Relaxed point defects in Mg2SbN3 (Cmc21)

Each is one defect in a periodic cell, named by the atoms that it adds and removes. Nearby atoms may have rearranged, and its site needn't be the most stable one. Unless it was free, the lattice is the bulk crystal's, which may come from another functional.

One N vacancy (Mg24N35Sb12, charge -1), loosely relaxed in r2SCAN:
71
Lattice="10.2568 0 0 0 0 -10.714 5.1284 8.8449 -5.357" pbc="T T T"
N 5.128 6.809 -14.054
N 8.602 6.937 -13.975
N 11.911 6.936 -13.976
Sb 5.13 4.867 -13.428
Mg 8.508 4.966 -13.35
Sb 10.257 7.819 -13.43
Mg 6.879 7.914 -13.417
Mg 13.634 7.914 -13.418
Mg 12.006 4.967 -13.348
N 10.261 2.023 -11.392
N 5.132 4.996 -11.376
N 10.26 7.95 -11.376
N 3.485 1.937 -11.327
N 6.775 1.937 -11.329
N 8.599 4.878 -11.276
N 11.92 4.881 -11.271
N 6.782 7.836 -11.307
N 13.738 7.837 -11.311
Sb 5.13 1.047 -10.751
Mg 1.742 0.955 -10.739
Mg 8.519 0.955 -10.743
Mg 3.375 3.911 -10.695
Mg 6.889 3.91 -10.696
Sb 10.259 3.965 -10.732
Mg 8.516 6.845 -10.701
Mg 12.002 6.848 -10.701
Sb 5.131 6.934 -10.747
N 5.128 0.922 -8.704
N 1.671 1 -8.718
N 8.581 0.997 -8.723
N 10.258 3.812 -8.716
N 5.129 6.811 -8.705
N 3.474 3.985 -8.616
N 6.786 3.983 -8.616
N 8.607 6.928 -8.62
N 11.908 6.928 -8.622
Mg 3.349 1.984 -8.072
Mg 6.907 1.982 -8.071
Sb 5.131 4.86 -8.056
Sb 10.257 7.818 -8.061
Sb 10.253 1.816 -7.966
Mg 8.561 4.908 -7.998
Mg 11.956 4.907 -7.999
Mg 6.872 7.895 -8.035
Mg 13.643 7.893 -8.037
N 3.481 1.942 -5.972
N 6.782 1.94 -5.969
N 5.132 4.987 -6.011
N 6.788 7.802 -5.964
N 13.728 7.8 -5.968
N 10.26 7.95 -6.017
N 8.657 4.866 -5.92
N 11.866 4.865 -5.919
Sb 5.13 1.05 -5.402
Mg 3.351 3.934 -5.363
Mg 6.915 3.933 -5.365
Mg 8.529 6.826 -5.35
Mg 11.988 6.826 -5.35
Sb 5.13 6.937 -5.39
Mg 1.824 0.939 -5.331
Mg 8.439 0.938 -5.333
Sb 10.261 3.824 -5.28
N 5.127 0.924 -3.355
N 1.634 1.046 -3.285
N 8.624 1.046 -3.287
N 3.473 3.989 -3.272
N 6.784 3.989 -3.275
N 10.258 3.972 -3.144
Mg 3.378 2.01 -2.684
Mg 6.879 2.01 -2.686
Sb 10.257 2.001 -2.708

Sb in place of one Mg atom (Mg23N36Sb13, charge +3), loosely relaxed in r2SCAN:
72
Lattice="10.2568 0 0 0 0 -10.714 5.1284 8.8449 -5.357" pbc="T T T"
N 5.136 6.826 -14.048
N 8.597 6.924 -13.989
N 11.906 6.933 -13.993
Sb 5.151 4.861 -13.413
Mg 8.517 4.927 -13.409
Mg 12.021 4.95 -13.404
Sb 10.255 7.789 -13.399
Mg 13.621 7.889 -13.369
Mg 6.886 7.832 -13.338
N 10.326 2.016 -11.362
N 5.141 4.994 -11.371
N 10.251 7.918 -11.364
N 3.416 1.876 -11.299
N 6.723 1.943 -11.326
N 8.613 4.832 -11.32
N 11.934 4.872 -11.313
N 6.784 7.828 -11.285
N 13.735 7.83 -11.3
Sb 1.725 0.961 -10.731
Sb 5.17 0.971 -10.705
Mg 8.453 0.961 -10.723
Mg 6.867 3.914 -10.7
Mg 3.407 3.97 -10.7
Sb 10.282 4.062 -10.711
Mg 8.51 6.84 -10.705
Sb 5.12 6.938 -10.741
Mg 12.014 6.868 -10.705
N 5.099 0.903 -8.689
N 1.639 1.03 -8.71
N 8.597 1.026 -8.654
N 10.287 3.863 -8.681
N 5.127 6.809 -8.693
N 3.49 3.966 -8.63
N 6.79 3.968 -8.626
N 8.602 6.904 -8.619
N 11.908 6.918 -8.626
Sb 5.146 4.866 -8.08
Sb 10.255 7.8 -8.083
Mg 6.874 7.856 -8.119
Mg 13.634 7.881 -8.052
Mg 3.427 2.023 -7.976
Mg 6.857 1.996 -8.017
Sb 10.183 1.954 -8.036
Mg 8.507 4.935 -8.022
Mg 12.036 4.954 -8.01
N 10.292 2.021 -6.019
N 8.621 4.853 -5.95
N 5.174 5.02 -6.024
N 13.728 7.849 -5.964
N 10.233 7.925 -6.023
N 3.472 1.917 -5.924
N 6.776 1.915 -5.946
N 11.94 4.875 -5.937
N 6.774 7.884 -5.938
Sb 5.133 1.018 -5.385
Sb 10.287 3.996 -5.397
Sb 5.049 6.907 -5.352
Mg 11.997 6.852 -5.354
Mg 1.772 0.943 -5.313
Mg 8.494 0.951 -5.348
Mg 3.404 3.906 -5.341
Mg 6.894 3.891 -5.348
Mg 8.559 6.806 -5.339
N 5.118 0.9 -3.338
N 8.591 1.035 -3.251
N 10.276 3.856 -3.345
N 3.496 3.984 -3.256
N 6.79 3.98 -3.274
N 1.662 1.016 -3.209
Sb 10.248 1.918 -2.78
Mg 3.405 2.003 -2.764
Mg 6.846 2 -2.702
